Relaxed structures from a DFT study of gaseous SiH2ClI; name: chloroiodosilane

They can include metastable forms and fragments. An ion may have rearranged or come apart. Learned potentials proposed many of the starting structures.

The cation of SiH2ClI (1 Cl, 2 H, 1 I and 1 Si atoms, charge +1, doublet), relaxed in ωB97X-D3(BJ):
5
pbc="F F F"
Si 0.36 0.095 0.025
H 1.293 -0.773 -0.696
H 0.631 1.533 0.093
Cl -0.401 -0.701 1.713
I -1.883 -0.153 -1.135

The anion of SiH2ClI (1 Cl, 2 H, 1 I and 1 Si atoms, charge -1, doublet), relaxed in ωB97X-D3(BJ):
5
pbc="F F F"
Si -0.104 -0.094 0.173
H 0.947 -0.834 -0.581
H 0.307 1.339 0.206
Cl 0.569 -0.64 2.233
I -1.719 0.229 -2.03
